Relaxed structures: CN

Hydrostatic pressure was applied to CN. The atoms and the lattice relaxed at each pressure.

CN (Pnnm), relaxed in HSE12s (our DFT code):
{"group": "Pnnm", "cell": {"a": 3.895, "b": 5.234, "c": 2.349}, "sites": [["C", "4g", 0.0476, 0.1462, 0], ["N", "4g", 0.2415, 0.1929, 0.5]]}

CN (Pnnm), relaxed in LDA (SIESTA):
{"group": "Pnnm", "cell": {"a": 3.926, "b": 5.275, "c": 2.366}, "sites": [["C", "4g", 0.0498, 0.1462, 0], ["N", "4g", 0.2452, 0.1904, 0.5]]}

CN (Pnnm), at 4 GPa, relaxed in HSE06 (our DFT code):
{"group": "Pnnm", "cell": {"a": 3.899, "b": 5.235, "c": 2.351}, "sites": [["C", "4g", 0.0485, 0.146, 0], ["N", "4g", 0.243, 0.1919, 0.5]]}

CN (Pnnm), at 4 GPa, relaxed in PBEsol (our DFT code):
{"group": "Pnnm", "cell": {"a": 3.915, "b": 5.253, "c": 2.355}, "sites": [["C", "4g", 0.0495, 0.1461, 0], ["N", "4g", 0.2442, 0.1909, 0.5]]}

CN (Pnnm), at 4 GPa, relaxed in r2SCAN (our DFT code):
{"group": "Pnnm", "cell": {"a": 3.919, "b": 5.264, "c": 2.358}, "sites": [["C", "4g", 0.05, 0.1457, 0], ["N", "4g", 0.2442, 0.1909, 0.5]]}

CN (Pnnm), at 4 GPa, relaxed in HSE12s (our DFT code):
{"group": "Pnnm", "cell": {"a": 3.883, "b": 5.208, "c": 2.343}, "sites": [["C", "4g", 0.0483, 0.1461, 0], ["N", "4g", 0.2429, 0.1921, 0.5]]}

CN (Pnnm), at 4 GPa, relaxed in LDA (SIESTA):
{"group": "Pnnm", "cell": {"a": 3.913, "b": 5.246, "c": 2.36}, "sites": [["C", "4g", 0.0506, 0.1461, 0], ["N", "4g", 0.2468, 0.1894, 0.5]]}

CN (Pnnm), at 8 GPa, relaxed in HSE06 (our DFT code):
{"group": "Pnnm", "cell": {"a": 3.887, "b": 5.209, "c": 2.346}, "sites": [["C", "4g", 0.0492, 0.146, 0], ["N", "4g", 0.2444, 0.1911, 0.5]]}

CN (Pnnm), at 8 GPa, relaxed in PBEsol (our DFT code):
{"group": "Pnnm", "cell": {"a": 3.901, "b": 5.223, "c": 2.35}, "sites": [["C", "4g", 0.0506, 0.146, 0], ["N", "4g", 0.2462, 0.1897, 0.5]]}

CN (Pnnm), at 8 GPa, relaxed in r2SCAN (our DFT code):
{"group": "Pnnm", "cell": {"a": 3.906, "b": 5.237, "c": 2.352}, "sites": [["C", "4g", 0.0506, 0.1456, 0], ["N", "4g", 0.2456, 0.1901, 0.5]]}

CN (Pnnm), at 8 GPa, relaxed in HSE12s (our DFT code):
{"group": "Pnnm", "cell": {"a": 3.871, "b": 5.184, "c": 2.338}, "sites": [["C", "4g", 0.049, 0.146, 0], ["N", "4g", 0.2442, 0.1913, 0.5]]}

CN (Pnnm), at 8 GPa, relaxed in LDA (SIESTA):
{"group": "Pnnm", "cell": {"a": 3.901, "b": 5.219, "c": 2.355}, "sites": [["C", "4g", 0.0514, 0.146, 0], ["N", "4g", 0.2482, 0.1886, 0.5]]}

CN (Pnnm), at 16 GPa, relaxed in HSE06 (our DFT code):
{"group": "Pnnm", "cell": {"a": 3.865, "b": 5.16, "c": 2.336}, "sites": [["C", "4g", 0.0506, 0.1458, 0], ["N", "4g", 0.2469, 0.1895, 0.5]]}

CN (Pnnm), at 16 GPa, relaxed in PBEsol (our DFT code):
{"group": "Pnnm", "cell": {"a": 3.879, "b": 5.172, "c": 2.339}, "sites": [["C", "4g", 0.0518, 0.1458, 0], ["N", "4g", 0.2484, 0.1884, 0.5]]}

CN (Pnnm), at 16 GPa, relaxed in r2SCAN (our DFT code):
{"group": "Pnnm", "cell": {"a": 3.883, "b": 5.186, "c": 2.342}, "sites": [["C", "4g", 0.052, 0.1455, 0], ["N", "4g", 0.2481, 0.1886, 0.5]]}

CN (Pnnm), at 16 GPa, relaxed in HSE12s (our DFT code):
{"group": "Pnnm", "cell": {"a": 3.85, "b": 5.137, "c": 2.328}, "sites": [["C", "4g", 0.0504, 0.1458, 0], ["N", "4g", 0.2466, 0.1898, 0.5]]}

CN (Pnnm), at 16 GPa, relaxed in LDA (SIESTA):
{"group": "Pnnm", "cell": {"a": 3.878, "b": 5.168, "c": 2.344}, "sites": [["C", "4g", 0.0528, 0.1458, 0], ["N", "4g", 0.2492, 0.687, 0]]}
